Relaxed point defects in CaCuSF (P4/nmm)

Each is one defect in a periodic cell, named by the atoms that it adds and removes. Nearby atoms may have rearranged, and its site needn't be the most stable one. Unless it was free, the lattice is the bulk crystal's, which may come from another functional.

One S vacancy (Ca16Cu16F16S15), relaxed in r2SCAN:
63
Lattice="-7.5675 -7.5675 0 7.5675 -7.5675 0 0 7.5675 8.3824" pbc="T T T"
Cu 0.946 -12.279 0.003
Cu -0.938 -10.396 0.017
Cu 2.83 -10.396 0.017
Cu -2.828 -8.505 0.017
Cu 4.72 -8.505 0.017
Cu -4.711 -6.622 0.003
Cu 6.603 -6.622 0.003
Cu -2.828 -4.738 0.017
Cu 4.72 -4.738 0.017
Cu -0.938 -2.847 0.017
Cu 2.83 -2.847 0.017
Cu 0.946 -0.964 0.003
S -0.939 -12.304 1.485
S -4.736 -8.507 1.485
S -0.942 -8.51 1.454
S 2.834 -8.51 1.454
S -4.736 -4.736 1.485
S -0.942 -4.733 1.454
S 2.834 -4.733 1.454
S -0.939 -0.939 1.485
Ca 0.946 -6.622 2.788
Ca -2.838 -2.838 2.839
Ca 4.73 -2.838 2.839
Ca 0.946 -10.402 2.857
Ca -2.835 -6.622 2.857
Ca 4.727 -6.622 2.857
Ca 0.946 -2.841 2.857
Ca 0.946 0.946 2.881
F 0.946 -8.51 4.194
F -0.943 -6.622 4.194
F 2.834 -6.622 4.194
F -2.834 -4.729 4.195
F 0.946 -4.733 4.194
F 4.726 -4.729 4.195
F -4.729 -2.834 4.195
F -0.947 -2.841 4.195
F 2.838 -2.841 4.195
F 6.621 -2.834 4.195
F -2.841 -0.947 4.195
F 4.733 -0.947 4.195
F 0.946 -0.927 4.265
F -0.927 0.946 4.265
F 2.819 0.946 4.265
F 0.946 2.819 4.265
Ca -0.942 -8.51 5.53
Ca -0.942 -4.734 5.53
Ca 2.834 -4.734 5.53
Ca -4.734 -0.942 5.53
Ca -4.7 -4.7 5.552
Ca -0.976 -0.976 5.552
Ca 2.868 -0.976 5.552
Ca -0.976 2.868 5.552
S 0.946 -6.622 6.937
S -2.838 -2.838 6.926
S 0.946 -2.793 6.943
S 4.73 -2.838 6.926
S -2.793 0.946 6.943
S 4.684 0.946 6.943
S 0.946 4.684 6.943
Cu 0.946 -0.764 8.239
Cu -0.764 0.946 8.239
Cu 2.656 0.946 8.239
Cu 0.946 2.656 8.239

One interstitial H atom (Ca16Cu16F16HS16, charge +1), relaxed in r2SCAN:
65
Lattice="-7.5675 -7.5675 0 7.5675 -7.5675 0 0 -7.5675 8.3824" pbc="T T T"
Cu -4.728 -10.396 0.011
Cu 2.839 -10.415 0.012
Cu -0.586 -14.18 0.214
S -0.989 -12.284 1.405
S -0.971 -8.507 1.449
S 2.822 -8.513 1.424
S 6.578 -8.525 1.399
S -0.972 -4.74 1.446
S 2.819 -4.74 1.421
S 2.828 -12.311 1.466
S -4.738 -8.507 1.467
Ca -2.852 -14.193 2.822
Ca -6.647 -10.423 2.794
Ca -2.861 -10.393 2.842
Ca 0.922 -10.393 2.798
Ca 4.708 -10.424 2.841
Ca -2.847 -6.626 2.825
Ca 0.914 -6.625 2.829
Ca 0.97 -14.192 2.876
F 0.915 -16.101 4.149
F -4.761 -10.431 4.146
F 2.809 -10.383 4.148
F -0.953 -14.19 4.156
F -2.853 -12.303 4.158
F 0.917 -12.285 4.151
F 4.701 -12.317 4.241
F -0.962 -10.411 4.153
F 6.606 -10.402 4.152
F -2.867 -8.5 4.24
F 0.933 -8.515 4.157
F 4.715 -8.514 4.157
F -0.983 -6.623 4.225
F 2.819 -6.623 4.153
F 0.932 -4.736 4.155
F 2.847 -14.191 4.264
Ca 2.745 -16.179 5.512
Ca -0.977 -16.075 5.505
Ca -4.74 -12.316 5.501
Ca -0.977 -12.305 5.505
Ca 6.655 -12.252 5.511
Ca 2.747 -12.201 5.514
Ca -0.913 -8.56 5.51
Ca 2.83 -8.495 5.503
H 4.333 -14.194 5.748
S 0.925 -17.971 6.884
S -2.864 -17.95 6.865
S -6.623 -14.191 6.877
S -2.854 -14.19 6.89
S 0.941 -14.191 6.876
S -2.867 -10.425 6.865
S 0.924 -10.408 6.888
S 4.769 -14.182 7.032
Cu 4.704 -16.191 8.348
Cu 0.913 -12.299 8.347
Cu 1.005 -19.797 8.35
Cu -2.864 -19.734 8.367
Cu -0.943 -17.94 8.37
Cu -2.855 -16.082 8.351
Cu 0.915 -16.08 8.35
Cu -4.733 -14.193 8.373
Cu -0.96 -14.19 8.362
Cu 2.756 -14.197 8.379
Cu -2.859 -12.298 8.35
Cu -0.959 -10.44 8.363
Cu 1.005 -8.578 8.351

One interstitial H atom (Ca16Cu16F16HS16, charge -1), loosely relaxed in r2SCAN:
65
Lattice="-7.5675 -7.5675 0 7.5675 -7.5675 0 0 -7.5675 8.3824" pbc="T T T"
Cu -4.713 -10.402 0.025
Cu -0.93 -10.411 0.006
Cu 2.851 -10.41 0.026
Cu -6.598 -8.48 0.011
Cu 4.752 -8.518 0.03
Cu -0.929 -6.625 0.025
Cu 2.861 -6.629 0.031
Cu -0.949 -14.216 0.129
Cu -0.923 -2.776 0.071
H 0.56 -14.625 0.739
S 2.831 -12.308 1.465
S -0.979 -12.241 1.492
S -4.655 -8.536 1.488
S -0.948 -8.515 1.468
S 2.781 -8.531 1.466
S -0.972 -4.767 1.462
S 2.832 -4.729 1.452
S 6.363 -8.735 1.706
Ca -2.82 -14.232 2.83
Ca 0.929 -14.209 2.822
Ca -6.664 -10.376 2.818
Ca -2.821 -10.386 2.836
Ca 0.926 -10.423 2.838
Ca -2.853 -6.643 2.838
Ca 0.942 -6.625 2.835
Ca 4.658 -10.476 2.934
F 2.874 -6.616 4.095
F 0.949 -4.689 4.091
F 0.944 -16.085 4.201
F -0.95 -14.188 4.203
F 2.835 -14.196 4.214
F -2.812 -12.291 4.168
F 0.938 -12.302 4.215
F -4.726 -10.373 4.162
F -0.939 -10.384 4.226
F -2.816 -8.506 4.229
F 0.942 -8.524 4.17
F -0.953 -6.622 4.168
F -0.961 -18.015 4.262
F -2.883 -16.098 4.273
F 4.711 -12.354 4.254
F 2.782 -10.423 4.255
Ca -0.954 -16.09 5.534
Ca 2.846 -16.08 5.549
Ca -4.714 -12.273 5.462
Ca -0.948 -12.288 5.549
Ca 2.822 -12.315 5.581
Ca 6.67 -12.322 5.551
Ca -0.907 -8.472 5.578
Ca 2.811 -8.462 5.55
S -6.457 -14.033 6.627
S -2.842 -17.981 6.915
S 0.952 -17.929 6.906
S -2.79 -14.184 6.908
S 0.968 -14.17 6.918
S -2.85 -10.407 6.913
S 4.805 -14.216 6.983
S 0.92 -10.333 6.978
Cu 0.953 -19.883 8.287
Cu -2.843 -16.075 8.338
Cu -4.727 -14.175 8.33
Cu 0.93 -16.075 8.358
Cu -2.846 -12.286 8.354
Cu 0.926 -12.283 8.368
Cu 4.725 -12.294 8.364

One interstitial H atom (Ca16Cu16F16HS16, atomic moments summing to 0.8 μB), loosely relaxed in r2SCAN:
65
Lattice="-7.5675 -7.5675 0 7.5675 -7.5675 0 0 -7.5675 8.3824" pbc="T T T"
Cu -4.714 -10.41 0.022
Cu -0.936 -10.406 0.021
Cu 2.841 -10.414 0.023
Cu -4.726 -6.62 0.016
Cu -0.939 -6.627 0.025
Cu 2.851 -6.624 0.026
Cu -0.941 -2.845 0.022
Cu -6.618 -8.411 0.063
Cu -0.87 -14.2 0.16
H 0.693 -14.446 0.744
S -0.987 -12.252 1.493
S 2.836 -12.3 1.475
S 6.506 -8.624 1.533
S -4.693 -8.549 1.49
S -0.958 -8.518 1.467
S 2.808 -8.527 1.461
S -0.965 -4.752 1.462
S 2.831 -4.732 1.46
Ca -2.844 -14.205 2.841
Ca -6.638 -10.407 2.836
Ca 0.933 -10.418 2.837
Ca -2.85 -6.634 2.839
Ca 0.937 -6.63 2.828
Ca 0.951 -14.188 2.894
Ca -2.841 -10.405 2.852
Ca 4.7 -10.437 2.862
F 2.847 -6.624 4.145
F 0.941 -4.72 4.146
F 0.941 -16.091 4.208
F -0.954 -14.19 4.206
F 2.844 -14.191 4.23
F -2.834 -12.304 4.188
F 0.942 -12.292 4.229
F 4.715 -12.32 4.212
F -4.738 -10.397 4.187
F -0.947 -10.405 4.209
F 2.816 -10.419 4.209
F 6.61 -10.418 4.204
F -2.841 -8.514 4.21
F 0.941 -8.529 4.165
F 4.717 -8.526 4.204
F -0.961 -6.624 4.166
Ca -0.96 -16.093 5.548
Ca -4.728 -12.293 5.508
Ca 6.629 -12.303 5.529
Ca -0.936 -8.501 5.535
Ca 2.832 -8.503 5.525
Ca 2.84 -16.092 5.561
Ca -0.96 -12.291 5.56
Ca 2.84 -12.294 5.576
S -6.564 -14.14 6.692
S -2.839 -17.975 6.911
S 0.94 -17.974 6.924
S -2.832 -14.195 6.92
S 0.954 -14.183 6.921
S -2.848 -10.412 6.91
S 4.798 -14.198 6.975
S 0.939 -10.341 6.971
Cu 0.948 -19.906 8.345
Cu -2.848 -16.083 8.355
Cu 0.927 -16.08 8.359
Cu 4.709 -16.091 8.362
Cu -2.851 -12.295 8.354
Cu 0.933 -12.295 8.357
Cu 4.719 -12.292 8.357

One Cu vacancy (Ca16Cu15F16S16), relaxed in r2SCAN:
63
Lattice="-7.5675 -7.5675 0 7.5675 -7.5675 0 0 7.5675 8.3824" pbc="T T T"
Cu -0.925 -14.189 0.016
Cu 1.027 -12.379 0
Cu -2.833 -12.292 0
Cu -0.946 -10.405 0
Cu 0.941 -8.518 0
Cu 4.735 -8.518 0
Cu -6.54 -8.432 0
Cu -2.919 -8.432 0
Cu -0.967 -6.622 0.016
Cu 2.838 -6.622 0
Cu -2.919 -4.811 0
Cu 0.941 -4.725 0
Cu -0.946 -2.838 0
S -0.943 -12.29 1.447
S -0.949 -8.521 1.447
S -0.949 -4.722 1.447
S -0.943 -0.953 1.447
S -4.73 -8.543 1.469
S 2.838 -8.507 1.451
S -4.73 -4.7 1.469
S 2.838 -4.736 1.451
Ca -2.872 -6.622 2.815
Ca 0.98 0.946 2.815
Ca 0.964 -10.411 2.861
Ca 0.941 -6.622 2.856
Ca 4.735 -6.622 2.856
Ca -2.856 -2.844 2.861
Ca 0.964 -2.832 2.861
Ca 4.711 -2.832 2.861
F 0.95 -8.508 4.192
F -0.967 -6.622 4.153
F 2.838 -6.622 4.185
F -2.843 -4.734 4.19
F 0.95 -4.735 4.192
F 4.725 -4.735 4.192
F 2.838 -2.859 4.229
F -4.73 -2.817 4.229
F -0.946 -2.838 4.191
F 6.622 -2.838 4.191
F -2.842 -0.941 4.192
F 0.951 -0.941 4.19
F 4.725 -0.941 4.19
F -0.925 0.946 4.153
F 2.838 0.946 4.198
F 0.951 2.833 4.19
Ca -0.94 -8.495 5.521
Ca -4.73 -4.725 5.526
Ca -0.94 -4.748 5.521
Ca 2.838 -0.951 5.526
Ca -0.952 -0.927 5.521
Ca -0.952 2.819 5.521
Ca 2.838 -4.764 5.567
Ca -4.73 -0.911 5.567
S 0.917 -6.622 6.913
S -2.83 -2.835 6.935
S 0.939 -2.841 6.935
S 4.737 -2.841 6.935
S -2.809 0.946 6.913
S 0.952 0.946 6.931
S 4.724 0.946 6.931
S 0.939 4.733 6.935
Cu 2.838 -2.859 8.367
Cu -4.73 -2.817 8.367

One interstitial He atom (Ca16Cu16F16HeS16), relaxed in r2SCAN with the lattice free:
65
Lattice="-7.5803 -7.5803 0 -7.5803 7.5803 0 7.5803 0 -8.4261" pbc="T T T"
Cu -2.838 -4.728 -8.419
Cu -4.739 -2.827 -8.419
Cu 2.842 0.952 -8.419
Cu 0.941 2.853 -8.419
S -4.739 2.853 -7.182
S -0.942 -4.728 -6.958
S -4.739 -0.93 -6.958
S -0.948 -0.937 -6.962
S 2.842 -0.944 -6.958
S -0.955 2.853 -6.958
S 2.842 2.853 -6.957
S -0.948 6.643 -6.962
Ca -2.844 -6.622 -5.567
Ca -6.633 -2.833 -5.567
Ca -2.844 -2.833 -5.567
Ca 0.937 -2.823 -5.555
Ca -6.644 0.948 -5.555
Ca -2.834 0.948 -5.555
Ca 0.947 0.958 -5.567
Ca -2.834 4.758 -5.555
He -4.739 2.853 -4.843
F -2.848 -4.728 -4.226
F -8.524 -2.826 -4.229
F -4.739 -2.836 -4.226
F -0.953 -2.826 -4.229
F -10.418 -0.933 -4.229
F -6.64 -0.942 -4.229
F -2.837 -0.942 -4.229
F 0.94 -0.933 -4.229
F -4.739 0.897 -4.186
F -8.534 0.952 -4.229
F -0.944 0.952 -4.229
F 2.842 0.962 -4.226
F -6.695 2.853 -4.186
F -2.782 2.853 -4.186
F 0.951 2.853 -4.226
F -4.739 4.809 -4.186
Ca -4.739 -4.728 -2.879
Ca -4.739 -0.956 -2.873
Ca -8.529 -0.937 -2.882
Ca -0.948 -0.937 -2.882
Ca -8.547 2.853 -2.873
Ca -0.93 2.853 -2.873
Ca -4.739 6.661 -2.873
Ca -4.739 2.853 -2.752
S -6.653 -6.642 -1.511
S -10.425 -2.834 -1.47
S -6.653 -2.813 -1.511
S -2.824 -2.813 -1.511
S -10.405 0.938 -1.511
S -6.632 0.959 -1.47
S -2.845 0.959 -1.47
S -6.632 4.746 -1.47
Cu -6.691 -4.728 -0.071
Cu -4.739 -2.775 -0.071
Cu -12.319 0.9 -0.071
Cu -10.367 2.853 -0.071
Cu -8.529 -2.831 -0.007
Cu -10.422 -0.938 -0.007
Cu -6.636 -0.937 -0.007
Cu -2.842 -0.937 -0.007
Cu -8.528 0.956 -0.007
Cu -0.949 0.956 -0.007
Cu -8.528 4.75 -0.007
Cu -6.636 6.642 -0.007
